Relaxed structures from a DFT study of B at the Σ3 (111)[1-10] symmetric tilt grain boundary in fcc Rh

They can include metastable forms and reference structures, such as a clean host or a free molecule. Learned potentials proposed many of the starting structures, and made any amorphous part.

A slab (BRh144, net moment 4.4 μB), relaxed in r2SCAN with the first 12 atoms held:
145
Lattice="8.0623 4.6548 0 -8.0623 4.6548 0 0 0 37.06" pbc="T T F"
Rh -0.671 1.163 19.633
Rh -4.702 3.491 19.633
Rh -2.015 3.491 19.633
Rh 0.672 3.491 19.633
Rh 3.36 3.491 19.633
Rh 6.047 3.491 19.633
Rh -6.046 5.818 19.633
Rh -3.359 5.818 19.633
Rh -0.671 5.818 19.633
Rh 2.016 5.818 19.633
Rh 4.704 5.818 19.633
Rh 0.672 8.146 19.633
B 0.664 6.59 5.396
Rh -0.69 1.171 6.503
Rh 2.022 1.171 6.502
Rh -4.683 3.502 6.514
Rh -2.027 3.471 6.501
Rh 0.665 3.457 6.515
Rh 3.357 3.471 6.503
Rh 6.014 3.502 6.515
Rh -3.382 5.818 6.501
Rh -0.763 5.766 6.456
Rh 2.095 5.765 6.455
Rh 4.713 5.819 6.502
Rh 0.665 8.241 6.455
Rh -2.019 1.937 8.664
Rh 0.669 1.936 8.663
Rh 3.356 1.937 8.664
Rh -6.047 4.257 8.664
Rh -3.361 4.266 8.664
Rh -0.667 4.266 8.665
Rh 2.005 4.266 8.665
Rh 4.698 4.266 8.663
Rh -2.013 6.598 8.665
Rh 0.668 6.592 8.655
Rh 3.35 6.598 8.664
Rh -0.677 8.912 8.665
Rh -3.356 2.716 10.847
Rh -0.675 2.706 10.847
Rh 2.013 2.706 10.847
Rh 4.693 2.716 10.847
Rh -7.394 5.038 10.838
Rh -4.7 5.044 10.847
Rh -2.017 5.041 10.838
Rh 0.669 5.038 10.839
Rh 3.354 5.042 10.838
Rh 6.038 5.044 10.847
Rh -0.677 7.369 10.839
Rh 2.015 7.37 10.839
Rh -0.674 1.163 13.045
Rh 2.012 1.163 13.045
Rh -4.709 3.487 13.047
Rh -2.02 3.49 13.045
Rh 0.669 3.493 13.046
Rh 3.358 3.489 13.045
Rh -3.362 5.815 13.045
Rh -0.673 5.817 13.047
Rh 2.011 5.818 13.047
Rh 4.701 5.815 13.045
Rh -2.015 8.142 13.046
Rh 0.669 8.142 13.047
Rh -2.017 1.938 15.243
Rh 0.67 1.938 15.244
Rh 3.358 1.938 15.243
Rh -6.048 4.266 15.242
Rh -3.36 4.266 15.244
Rh -0.673 4.266 15.242
Rh 2.014 4.266 15.242
Rh 4.701 4.266 15.244
Rh 7.389 4.266 15.241
Rh -2.017 6.593 15.242
Rh 0.67 6.593 15.244
Rh 3.358 6.593 15.242
Rh 0.671 0.387 17.431
Rh -3.36 2.714 17.431
Rh -0.673 2.715 17.431
Rh 2.015 2.715 17.431
Rh -4.704 5.042 17.431
Rh -2.016 5.042 17.431
Rh 0.671 5.042 17.433
Rh 3.358 5.042 17.431
Rh 6.046 5.042 17.431
Rh -3.36 7.369 17.431
Rh -0.672 7.369 17.433
Rh 2.014 7.369 17.433
Rh 0.672 0.387 21.835
Rh -3.359 2.715 21.835
Rh -0.672 2.714 21.835
Rh 2.015 2.714 21.835
Rh 4.703 2.715 21.835
Rh -4.703 5.042 21.835
Rh -2.016 5.042 21.835
Rh 0.672 5.042 21.835
Rh 3.359 5.042 21.835
Rh 6.046 5.042 21.835
Rh -0.672 7.37 21.835
Rh 2.016 7.369 21.835
Rh -2.016 1.939 24.023
Rh 0.671 1.939 24.023
Rh 3.359 1.938 24.023
Rh -6.048 4.266 24.023
Rh -3.36 4.266 24.024
Rh -0.673 4.266 24.023
Rh 2.015 4.266 24.023
Rh 4.702 4.266 24.023
Rh 7.39 4.266 24.023
Rh -2.016 6.593 24.023
Rh 0.671 6.593 24.023
Rh 3.359 6.593 24.023
Rh -0.674 1.162 26.23
Rh 2.014 1.162 26.23
Rh -4.705 3.489 26.23
Rh -2.018 3.489 26.23
Rh 0.67 3.489 26.23
Rh 3.357 3.489 26.23
Rh 6.045 3.489 26.23
Rh -3.361 5.817 26.23
Rh -0.674 5.817 26.229
Rh 2.013 5.817 26.229
Rh 4.701 5.817 26.23
Rh 0.67 8.144 26.23
Rh 0.671 0.387 28.408
Rh -3.361 2.714 28.408
Rh -0.673 2.714 28.408
Rh 2.014 2.714 28.408
Rh 4.702 2.714 28.408
Rh -4.704 5.041 28.408
Rh -2.017 5.041 28.408
Rh 0.671 5.041 28.408
Rh 3.358 5.041 28.408
Rh 6.046 5.041 28.408
Rh -0.673 7.369 28.408
Rh 2.014 7.369 28.408
Rh -2.019 1.937 30.561
Rh 0.668 1.937 30.561
Rh 3.356 1.937 30.561
Rh -6.05 4.264 30.561
Rh -3.363 4.264 30.561
Rh -0.676 4.264 30.561
Rh 2.012 4.264 30.561
Rh 4.699 4.264 30.561
Rh 7.387 4.264 30.561
Rh -2.019 6.592 30.561
Rh 0.668 6.592 30.561
Rh 3.356 6.592 30.561

A slab (BRh144, net moment 3.8 μB), relaxed in r2SCAN with the first 12 atoms held:
145
Lattice="8.0623 4.6548 0 -8.0623 4.6548 0 0 0 37.06" pbc="T T F"
Rh -0.671 1.163 19.633
Rh -4.702 3.491 19.633
Rh -2.015 3.491 19.633
Rh 0.672 3.491 19.633
Rh 3.36 3.491 19.633
Rh 6.047 3.491 19.633
Rh -6.046 5.818 19.633
Rh -3.359 5.818 19.633
Rh -0.671 5.818 19.633
Rh 2.016 5.818 19.633
Rh 4.704 5.818 19.633
Rh 0.672 8.146 19.633
B 3.351 5.038 5.321
Rh 3.352 3.408 6.414
Rh 1.94 5.854 6.414
Rh 4.763 5.853 6.414
Rh -0.675 1.159 6.514
Rh 2.005 1.157 6.515
Rh -4.711 3.519 6.506
Rh -2.022 3.491 6.514
Rh 0.637 3.471 6.505
Rh -3.364 5.812 6.516
Rh -0.683 5.813 6.515
Rh -1.995 8.126 6.506
Rh 0.663 8.146 6.516
Rh -2.013 1.941 8.682
Rh 0.67 1.942 8.665
Rh -6.048 4.261 8.665
Rh -3.366 4.261 8.665
Rh -0.671 4.264 8.665
Rh 2.017 4.268 8.651
Rh 4.694 4.268 8.651
Rh 7.382 4.265 8.665
Rh -4.708 6.584 8.684
Rh -2.022 6.597 8.665
Rh 0.66 6.596 8.684
Rh 3.355 6.587 8.651
Rh 0.668 0.386 10.842
Rh -3.36 2.711 10.84
Rh 2.016 2.713 10.839
Rh 4.696 2.713 10.838
Rh -2.02 5.041 10.842
Rh 0.669 5.044 10.839
Rh 3.355 5.041 10.831
Rh 6.042 5.045 10.84
Rh 2.009 7.365 10.838
Rh -0.664 2.72 10.859
Rh -4.707 5.027 10.859
Rh -0.688 7.375 10.859
Rh -0.677 1.16 13.047
Rh 2.011 1.165 13.047
Rh -4.706 3.491 13.046
Rh -2.022 3.489 13.047
Rh 0.667 3.488 13.046
Rh 3.356 3.492 13.046
Rh -3.362 5.82 13.047
Rh -0.673 5.814 13.047
Rh 2.014 5.816 13.046
Rh 4.698 5.816 13.046
Rh -2.017 8.143 13.046
Rh 0.672 8.143 13.047
Rh -2.018 1.938 15.243
Rh 0.67 1.939 15.245
Rh 3.357 1.939 15.243
Rh -6.048 4.266 15.244
Rh -3.361 4.266 15.244
Rh -0.674 4.266 15.245
Rh 2.014 4.266 15.24
Rh 4.701 4.266 15.24
Rh 7.388 4.266 15.244
Rh -2.017 6.593 15.244
Rh 0.67 6.593 15.243
Rh 3.357 6.593 15.24
Rh 0.671 0.387 17.431
Rh -3.361 2.714 17.431
Rh -0.673 2.714 17.432
Rh 2.015 2.715 17.431
Rh 4.702 2.715 17.431
Rh -4.704 5.042 17.432
Rh -2.017 5.042 17.431
Rh 0.672 5.042 17.431
Rh 3.358 5.042 17.437
Rh 6.045 5.042 17.431
Rh -0.672 7.369 17.432
Rh 2.015 7.369 17.432
Rh 0.672 0.387 21.835
Rh -3.359 2.715 21.835
Rh -0.672 2.715 21.835
Rh 2.016 2.714 21.835
Rh -4.703 5.042 21.835
Rh -2.016 5.042 21.834
Rh 0.672 5.042 21.835
Rh 3.359 5.042 21.835
Rh 6.047 5.042 21.835
Rh -3.359 7.369 21.835
Rh -0.672 7.369 21.835
Rh 2.015 7.369 21.835
Rh -2.016 1.938 24.023
Rh 0.671 1.938 24.023
Rh 3.359 1.938 24.023
Rh -6.047 4.266 24.023
Rh -3.36 4.266 24.023
Rh -0.673 4.266 24.023
Rh 2.015 4.266 24.023
Rh 4.702 4.266 24.023
Rh -2.016 6.593 24.023
Rh 0.671 6.593 24.023
Rh 3.359 6.593 24.023
Rh -0.672 8.92 24.023
Rh -0.674 1.162 26.229
Rh -4.705 3.489 26.229
Rh -2.018 3.489 26.229
Rh 0.67 3.489 26.229
Rh 3.357 3.489 26.229
Rh -6.049 5.816 26.229
Rh -3.361 5.816 26.229
Rh -0.674 5.816 26.229
Rh 2.014 5.816 26.229
Rh 4.701 5.816 26.229
Rh -2.018 8.144 26.229
Rh 0.67 8.144 26.229
Rh -3.36 2.714 28.407
Rh -0.673 2.714 28.407
Rh 2.015 2.714 28.407
Rh -7.391 5.041 28.407
Rh -4.704 5.041 28.407
Rh -2.017 5.041 28.407
Rh 0.671 5.041 28.407
Rh 3.358 5.041 28.407
Rh 6.046 5.041 28.407
Rh -3.36 7.368 28.407
Rh -0.673 7.368 28.407
Rh 2.015 7.368 28.407
Rh -2.019 1.936 30.56
Rh 0.668 1.936 30.56
Rh -6.05 4.264 30.56
Rh -3.363 4.264 30.56
Rh -0.675 4.264 30.56
Rh 2.012 4.264 30.56
Rh 4.699 4.264 30.56
Rh -4.706 6.591 30.56
Rh -2.019 6.591 30.56
Rh 0.669 6.591 30.56
Rh 3.356 6.591 30.56
Rh -0.675 8.919 30.56
